Relaxed structures: amorphous Ba40B34Si26 oxide

A learned potential made each cell by melting and quenching, and DFT then relaxed it at 0 K.

A cell of the glass, with its volume free (B14Ba17O60Si11), relaxed in r2SCAN+rVV10:
102
Lattice="11.6483 0 0 0 11.6483 0 0 0 11.6483" pbc="T T T"
O 5.465 2.145 0.059
Ba 3.116 3.389 0.125
O 0.206 5.532 0.083
O 8.099 2.888 0.205
O 7.844 5.54 0.219
O 0.166 2.849 0.487
O 10.821 9.37 0.616
B 0.41 8.917 0.776
B 1.868 11.603 0.993
Si 8.321 4.282 1.071
Si 11.486 4.271 1.101
O 3.149 0.297 1.279
Ba 10.232 0.285 1.322
Si 7.17 10.089 1.402
O 5.944 11.136 1.425
O 9.901 4.491 1.477
Ba 9.108 7.576 1.478
O 6.618 8.566 1.519
O 4.134 5.446 1.588
O 1.045 8.77 2.016
O 1.087 11.136 2.163
O 7.551 4.067 2.5
O 0.658 4.557 2.506
Ba 4.11 9.647 2.504
O 8.33 10.397 2.495
Ba 5.213 1.716 2.636
O 2.827 2.921 2.758
B 3.844 5.974 2.756
B 1.171 9.892 2.845
O 4.407 7.154 3.31
Si 1.998 4.118 3.419
O 2.828 5.533 3.616
O 10.731 0.846 3.861
O 9.271 2.752 3.94
Si 7.86 3.577 4.039
O 9.188 7.078 4.044
B 5.576 7.48 4.026
O 6.552 6.528 4.083
O 1.551 9.8 4.106
Ba 1.682 0.979 4.378
O 4.176 11.602 4.403
B 10.184 1.856 4.512
O 6.646 2.707 4.568
O 5.606 8.688 4.619
O 1.487 3.733 4.884
Si 7.965 6.506 4.934
Ba 8.095 9.939 4.897
O 8.185 4.839 5.056
Ba 10.899 5.036 5.093
Ba 2.421 7.702 5.626
O 10.74 2.349 5.734
Si 4.426 11.301 5.946
O 8.638 0.529 5.993
O 7.875 7.239 6.358
O 5.929 11.096 6.435
O 3.463 10.069 6.558
B 11.452 1.595 6.686
O 3.813 0.989 6.801
Ba 6.507 1.984 6.958
O 0.915 6.148 6.984
O 4.305 6.311 6.973
B 9.34 0.752 7.072
O 1.039 1.854 7.072
O 10.725 0.537 7.261
Ba 2.614 4.035 7.305
Ba 5.871 8.562 7.376
B 2.47 10.191 7.586
O 10.507 5.179 7.674
O 1.535 9.286 7.736
B 5.187 5.755 7.824
O 5.281 4.299 7.928
B 11.599 5.931 7.92
B 3.253 0.881 8.099
O 8.727 1.316 8.219
O 2.641 11.301 8.438
O 6.027 6.394 8.679
O 3.39 1.815 9.029
Ba 8.511 5.788 9.088
O 8.358 10.503 9.054
O 0.07 6.545 9.244
B 5.495 4.076 9.328
Ba 11.14 9.477 9.509
Si 8.659 0.386 9.576
O 6.677 3.332 9.589
O 1.493 4.347 9.71
Ba 0.525 1.771 9.764
O 6.158 9.264 9.924
O 8.672 8.119 10.08
O 4.689 4.542 10.239
Si 7.73 9.417 10.188
O 7.303 0.931 10.306
Si 1.046 5.754 10.322
O 10.036 0.417 10.35
O 2.402 6.653 10.691
Ba 4.482 11.249 10.781
Si 6.829 2.366 10.943
B 2.398 7.95 11.229
O 1.091 8.459 11.307
Ba 5.431 6.834 11.369
O 1.258 11.639 11.453
O 3.466 8.649 11.591
O 8.017 10.188 11.613

A cell of the glass, with its volume free (B14Ba16O59Si11), relaxed in r2SCAN+rVV10:
100
Lattice="11.4936 0 0 0 11.4936 0 0 0 11.4936" pbc="T T T"
O 9.638 2.517 0.338
O 10.275 8.417 0.263
O 3.816 4.283 0.529
O 6.727 9.678 0.633
Ba 8.763 11.274 0.623
B 5.503 0.611 0.83
Ba 6.433 3.899 0.805
O 6.549 1.315 1.317
O 8.132 5.952 1.274
Ba 0.516 3.548 1.375
Si 2.202 7.4 1.371
O 4.576 11.418 1.498
B 3.718 5.143 1.566
O 2.448 5.811 1.762
Si 10.688 8.251 1.773
O 3.345 8.376 1.939
O 0.74 7.791 2.108
B 9.107 5.984 2.161
O 4.771 5.429 2.38
Ba 6.151 7.756 2.401
O 2.158 2.064 2.458
O 9.758 7.163 2.588
O 9.711 4.83 2.717
O 10.544 9.635 2.656
Ba 2.389 10.917 2.68
O 8.959 0.239 3.144
B 2.775 2.272 3.617
Si 9.965 10.709 3.776
Ba 6.152 0.4 3.863
B 10.327 4.963 3.934
O 0.214 4.824 3.994
O 7.132 5.875 4.228
O 7.094 9.377 4.219
O 3.536 1.402 4.302
O 11.403 11.377 4.303
O 2.513 3.568 4.355
O 4.24 9.962 4.411
O 0.221 2.398 4.725
Ba 4.718 5.288 4.944
Si 1.028 3.802 5.019
B 4.624 8.951 5.046
O 9.688 5.291 5.08
Ba 11.486 7.847 5.059
O 9.544 9.901 5.12
O 8.829 7.595 5.329
Si 8.191 6.088 5.389
Si 8.103 9.094 5.424
Si 11.398 1.009 5.479
O 5.805 2.909 5.544
O 4.921 7.869 5.634
O 8.213 2.729 5.817
B 8.601 1.389 5.95
O 2.258 6.798 5.863
O 7.697 0.442 6.034
O 9.981 1.199 6.235
B 6.879 2.911 6.313
O 1.063 0.633 6.568
O 1.047 4.071 6.573
Ba 3.442 2.358 6.674
O 1.002 9.422 6.822
O 7.836 5.686 6.896
O 7.576 9.195 6.927
B 2.604 7.201 7.009
O 3.332 10.968 6.981
Si 1.721 10.756 7.251
Ba 9.88 4.006 7.48
O 6.87 3.036 7.721
O 4.786 4.787 7.759
B 4.347 10.905 7.945
Ba 5.976 7.51 8.078
O 2.952 7.477 8.194
O 4.809 0.729 8.31
O 4.89 9.868 8.519
Ba 7.642 11.145 8.474
Si 5.909 4.028 8.638
O 1.669 10.918 8.887
O 10.966 6.131 9.209
O 9.653 2.015 9.484
O 5.005 2.96 9.6
O 10.191 11.162 9.611
B 10.567 0.933 9.679
O 6.711 4.896 9.707
Ba 0.299 8.687 9.685
Si 4.548 1.432 9.776
Ba 2.981 5.355 9.885
O 0.354 1.394 10.031
O 2.947 1.405 10.042
B 11.131 5.034 9.987
O 7.768 9.134 10.02
Si 1.64 0.409 10.217
O 9.883 4.276 10.177
Ba 8.542 6.66 10.318
O 0.732 4.528 10.549
B 9.724 2.932 10.591
O 5.406 0.604 10.844
O 6.025 7.76 10.891
B 6.85 8.88 11.014
Ba 4.03 9.521 11.124
O 2.087 7.553 11.253
O 1.668 10.958 11.483

A cell of the glass, with its volume free (B14Ba16O57Si10), relaxed in r2SCAN+rVV10:
97
Lattice="11.5494 0 0 0 11.5494 0 0 0 11.5494" pbc="T T T"
O 7.519 10.771 0.016
O 10.678 5.742 0.287
Ba 8.037 2.263 0.357
Ba 10.459 10.336 0.355
B 4.469 3.636 0.498
O 5.002 11.043 0.526
O 0.496 1.412 0.709
O 3.164 3.383 0.794
O 5.041 4.882 0.931
O 8.779 8.423 1.03
Si 6.701 5.074 1.084
Si 6.427 10.645 1.233
Ba 0.669 3.956 1.423
O 6.741 6.693 1.431
O 1.975 8.515 1.454
Ba 2.844 0.769 1.578
Si 7.569 8.018 1.942
O 6.346 9.161 1.86
O 9.183 0.207 2.08
O 7.202 4.09 2.237
Ba 4.026 6.96 2.278
O 6.802 0.166 2.4
B 2.067 9.603 2.423
O 1.052 10.5 2.46
O 9.947 3.112 2.665
B 8.152 0.249 2.909
O 3.259 9.685 3.045
O 1.681 2.523 3.418
B 9.291 3.74 3.549
O 7.964 7.829 3.509
Ba 11.157 0.709 3.728
O 3.288 4.797 3.876
O 8.334 0.442 4.246
O 5.738 7.177 4.174
Si 2.569 3.455 4.37
B 7.042 7.36 4.436
Ba 6.102 3.808 4.576
O 8.84 4.288 4.596
O 3.726 2.458 5.059
Ba 4.723 9.614 5.214
B 7.31 0.366 5.252
O 6.59 1.462 5.518
O 1.601 3.94 5.681
O 7.604 7.153 5.701
O 0.542 7.029 5.876
O 7.192 10.717 5.906
O 11.109 2.274 6.104
O 2.294 8.723 6.154
B 1.08 8.162 6.353
O 10.745 11.199 6.388
Si 3.706 1.7 6.526
Ba 3.282 6.19 6.487
O 4.014 0.132 6.574
O 5.822 5.308 6.626
Si 0.962 2.884 6.731
Ba 10.03 5.365 6.711
O 2.078 1.722 6.957
Si 6.528 6.74 6.959
Ba 9.053 9.23 7.04
Si 10.543 1.027 7.117
O 5.396 7.872 7.087
O 0.314 8.715 7.532
O 9.011 1.328 7.616
O 4.487 2.552 7.643
Ba 6.282 0.551 7.978
O 0.609 3.646 8.123
O 7.602 6.507 8.157
Ba 2.006 10.638 8.192
B 0.228 7.54 8.311
O 11.468 1.343 8.434
B 8.841 2.329 8.618
O 1.489 6.99 8.63
O 10.599 7.015 8.606
O 9.895 3.221 8.796
B 11.268 2.754 8.984
Ba 5.982 4.427 9.126
O 7.661 2.432 9.217
O 3.442 5.348 9.274
O 8.151 9.756 9.48
Ba 2.846 2.68 9.775
Si 2.364 6.346 9.86
O 3.893 0.141 10.03
O 5.852 10.315 9.956
O 0.202 2.748 10.337
B 7.225 10.212 10.297
Ba 8.783 6.933 10.455
O 2.895 7.649 10.735
B 4.85 11.036 10.655
O 1.493 10.028 10.763
O 10.082 1.116 10.877
O 1.31 5.624 10.905
B 11.259 1.682 11.171
O 7.458 4.855 11.241
O 0.266 7.758 11.183
O 5.207 2.82 11.253
B 0.156 6.36 11.316
Si 1.694 8.596 11.393

A cell of the glass, with its volume free (B14Ba17O60Si11), relaxed in r2SCAN+rVV10:
102
Lattice="11.4987 0 0 0 11.4987 0 0 0 11.4987" pbc="T T T"
O 5.224 0.549 0.061
Si 3.843 7.509 0.115
O 0.213 6.181 0.318
O 0.311 0.895 0.428
O 2.23 7.37 0.489
O 9.286 4.994 0.596
B 10.578 0.55 0.716
Si 10.867 4.759 0.726
B 4.526 1.324 0.817
O 3.153 1.754 0.78
Ba 7.396 3.001 0.81
Ba 6.217 9.876 1.341
Si 6.284 6.496 1.45
O 4.745 7.211 1.466
B 3.623 2.823 1.624
O 4.942 2.279 1.863
O 3.08 3.98 1.862
O 7.355 7.58 1.908
O 0.246 9.97 1.869
O 9.968 0.822 1.998
O 7.598 0.461 2.213
O 11.283 4.481 2.246
B 8.837 11.474 2.224
O 6.354 5.138 2.269
O 10.398 7.74 2.388
O 9.097 10.123 2.495
O 4.066 10.862 2.573
Si 10.559 9.31 2.692
Ba 1.544 0.505 2.834
Ba 1.355 6.371 2.92
Ba 8.947 5.825 3.388
B 3.825 10.029 3.59
O 2.585 9.475 3.811
O 7.507 3.012 3.862
Ba 4.708 4.29 3.987
Ba 5.83 0.907 4.253
O 10.789 9.465 4.358
O 3.382 2.01 4.524
O 4.879 9.798 4.522
Ba 9.984 1.914 4.821
O 0.998 1.885 4.917
B 11.258 8.297 4.996
B 7.615 3.654 5.076
O 2.191 4.971 5.228
O 1.134 8.103 5.182
B 2.196 9.152 5.19
B 2.273 2.069 5.321
O 7.291 6.93 5.405
O 10.402 7.333 5.379
O 8.864 4.137 5.469
O 8.01 0.186 5.558
B 6.064 6.677 5.575
O 4.869 6.327 5.704
B 4.625 9.16 5.769
O 6.509 3.838 5.882
O 3.36 8.604 5.905
O 1.762 10.364 5.873
Ba 8.418 9.21 6.106
B 2.581 4.875 6.419
B 7.591 0.822 6.695
O 2.525 2.342 6.712
O 5.558 9.099 6.732
O 6.309 0.83 7.144
O 8.612 1.551 7.357
Ba 0.287 6.529 7.534
Si 1.415 10.385 7.459
O 2.905 4.998 7.638
O 0.026 9.475 7.61
Ba 8.239 5.416 7.666
O 1.014 0.422 7.87
Ba 5.198 3.138 7.937
Si 1.916 1.751 8.116
Ba 3.915 7.488 8.216
O 9.552 7.894 8.292
O 2.551 9.857 8.467
O 10.496 4.681 8.682
O 0.905 2.868 8.789
O 5.89 5.756 8.781
Si 10.413 9.172 8.803
O 9.418 10.49 8.836
Si 8.455 2.031 8.918
O 3.183 1.583 9.093
O 7.585 3.334 9.109
Ba 5.079 10.984 9.115
O 9.958 2.176 9.52
Si 11.006 3.404 9.478
O 7.786 0.795 9.79
O 1.547 6.543 9.821
O 11.118 8.926 10.208
Si 8.632 10.945 10.219
Si 5.579 5.419 10.312
Ba 2.607 3.885 10.6
O 4.135 6.22 10.642
O 5.262 3.892 10.666
O 7.615 9.802 10.666
O 4.179 8.9 10.918
O 11.43 3.741 11.04
B 1.278 6.717 11.097
Ba 1.57 10.288 11.075
O 6.618 6.17 11.341
Ba 9.181 7.568 11.414
O 9.682 11.362 11.375

A cell of the glass, with its volume free (B14Ba17O60Si11), relaxed in r2SCAN+rVV10:
102
Lattice="11.5114 0 0 0 11.5114 0 0 0 11.5114" pbc="T T T"
Si 3.182 9.819 0.126
O 3.119 6.223 0.201
Si 9.972 0.429 0.318
O 4.488 3.106 0.437
B 5.774 3.386 0.484
O 2.126 8.641 0.503
B 0.47 2.477 0.629
Ba 9.063 3.979 0.614
O 4.705 9.518 0.559
O 8.052 6.368 0.698
O 2.771 11.255 0.726
O 10.931 1.608 0.975
Ba 9.984 8.24 1.045
O 0.595 6.627 1.08
O 1.662 2.392 1.161
Si 2.155 7.111 1.205
O 8.945 0.142 1.567
O 6.441 3.941 1.603
Ba 5.183 0.351 1.701
Ba 5.644 7.519 1.757
O 7.573 9.433 1.951
Ba 3.072 4.191 2.494
O 2.683 7.037 2.718
Si 8.293 10.634 2.671
Ba 1.292 0.258 2.76
O 10.532 3.918 2.925
O 11.377 9.424 3.011
O 7.636 2.236 3.094
Si 6.426 3.356 3.155
O 5.07 2.627 3.528
B 10.582 2.812 3.54
O 9.326 7.253 3.568
O 7.21 11.489 3.592
O 5.024 5.631 3.718
Ba 0.198 6.407 3.888
O 9.327 10.286 3.912
O 3.776 11.306 3.866
B 6.309 5.693 4.039
O 6.98 6.888 4.003
B 10.639 9.819 4.041
B 7.387 1.277 4.083
O 10.667 1.694 4.113
O 7.063 4.5 4.157
B 8.297 7.268 4.376
B 3.364 10.348 4.711
O 2.104 2.42 4.761
O 2.022 4.826 4.969
O 1.967 10.354 4.993
B 1.028 9.359 5.32
O 4.207 9.47 5.345
O 11.19 9.932 5.342
O 7.2 1.541 5.374
B 2.084 3.582 5.454
O 1.266 8.094 5.539
Ba 3.607 6.874 5.659
O 8.313 7.693 5.713
Ba 4.427 1.491 5.98
Ba 7.909 10.613 6.312
Ba 0.313 1.276 6.553
O 6.031 8.578 6.636
Ba 7.842 3.688 6.692
O 10.494 3.823 6.681
B 4.894 9.603 6.675
O 6.446 5.92 6.825
Si 7.091 7.377 6.807
O 2.196 3.357 6.915
O 5.418 10.868 6.975
B 10.401 4.639 7.707
O 9.593 5.787 7.694
O 3.964 9.05 7.716
O 9.596 0.826 7.793
B 2.363 4.29 7.926
O 2.918 5.492 7.858
O 2.177 11.182 7.908
O 7.93 7.747 8.2
Si 2.664 9.742 8.446
O 1.483 8.674 8.624
O 7.452 1.875 8.806
O 4.993 2.768 8.754
Si 9.022 6.749 8.914
Ba 10.909 10.054 8.906
O 10.924 4.389 8.989
Si 8.64 0.758 9.087
O 0.418 1.724 9.201
O 1.917 3.889 9.239
O 8.176 10.734 9.157
Si 0.412 3.24 9.591
Si 6.086 2.069 9.711
O 10.129 7.587 9.703
Ba 5.991 9.594 9.662
Ba 4.681 5.261 9.768
O 8.184 5.747 9.917
Ba 1.082 6.57 9.858
O 3.254 10.03 9.995
Ba 2.945 1.283 10.101
O 5.622 0.735 10.464
O 9.207 1.219 10.595
O 6.306 7.044 10.701
O 6.618 3.205 10.885
B 7.482 6.438 10.992
O 0.122 3.476 11.191
O 10.736 10.629 11.381

A cell of the glass, with its volume free (B14Ba16O59Si11), relaxed in r2SCAN+rVV10:
100
Lattice="11.6801 0 0 0 11.6801 0 0 0 11.6801" pbc="T T T"
B 11.615 0.752 0.252
O 1.35 0.761 0.535
O 9.13 9.666 0.51
Si 5.813 1.394 0.722
O 10.583 1.338 0.754
O 6.504 11.618 0.8
Ba 4.15 10.201 0.999
Ba 10.174 3.977 1.284
O 6.873 2.472 1.443
O 1.85 8.986 1.439
O 3.014 5.39 1.458
O 4.436 1.337 1.563
O 7.657 4.948 1.626
O 11.286 6.4 1.936
O 7.001 8.837 2.036
Si 8.573 9.186 1.994
B 10.754 7.539 2.348
B 3.508 6.037 2.416
O 9.376 7.784 2.417
B 1.056 9.283 2.447
O 2.086 2.822 2.518
Si 7.005 3.742 2.477
O 11.532 8.664 2.787
B 0.948 2.906 3.019
O 8.911 10.375 3.024
O 5.662 4.16 3.227
O 3.965 6.766 3.346
O 1.316 10.337 3.369
O 11.499 3.089 3.554
O 8.18 3.281 3.574
Ba 6.748 6.799 3.559
O 3.67 10.864 3.593
Ba 6.572 11.084 3.576
B 2.39 11.097 3.842
Ba 4.144 2.203 4.023
O 2.013 0.433 4.774
Ba 10.717 10.485 4.762
O 5.639 8.775 4.92
O 6.616 1.674 5.06
Si 7.735 2.802 5.079
Ba 3.124 8.42 5.431
O 9.148 2.382 5.833
O 7.262 4.168 5.884
Ba 0.208 3.519 6.123
B 5.796 9.46 6.081
B 1.981 11.644 6.115
O 2.74 3.022 6.226
O 7.076 10.111 6.171
O 9.235 5.941 6.275
O 10.434 8.467 6.295
O 1.562 10.397 6.365
O 8.802 11.534 6.577
O 11.161 0.968 6.729
Si 9.609 1.219 6.901
Si 10.297 7.034 6.938
Si 7.924 5.205 6.966
O 0.03 6.194 6.983
O 2.637 6.398 7.005
O 2.52 0.766 7.117
O 4.891 9.58 7.068
B 7.586 11.04 7.087
B 2.958 2.128 7.244
O 6.78 6.206 7.393
Ba 4.453 4.773 7.567
Si 1.364 6.473 7.967
O 8.424 4.299 8.25
O 7.116 11.278 8.296
O 9.146 1.732 8.387
O 3.621 2.425 8.38
O 9.795 7.237 8.486
Ba 0.053 10.006 8.514
O 10.926 3.569 8.745
Ba 7.187 8.493 8.658
O 1.342 5.092 8.924
O 1.193 7.74 8.915
Ba 4.582 11.664 8.878
Si 9.342 3.211 9.043
O 4.906 7.174 9.336
Si 0.132 4.448 9.817
O 9.303 9.824 9.836
Si 9.741 6.85 10.073
B 4.642 8.246 10.25
O 10.784 5.627 10.344
B 4.249 6.394 10.335
O 5.128 9.442 10.287
O 4.15 5.102 10.363
O 8.225 6.654 10.46
O 2.473 11.028 10.506
O 8.958 3.168 10.576
O 0.026 11.5 10.793
Ba 8.495 0.418 10.888
O 5.608 1.946 10.889
Ba 6.808 4.547 10.911
O 10.439 8.067 10.958
B 9.606 9.213 10.986
O 0.636 3.758 11.137
B 1.438 11.559 11.096
O 3.9 7.478 11.22
Ba 3.034 2.955 11.636
Ba 1.267 6.956 11.673
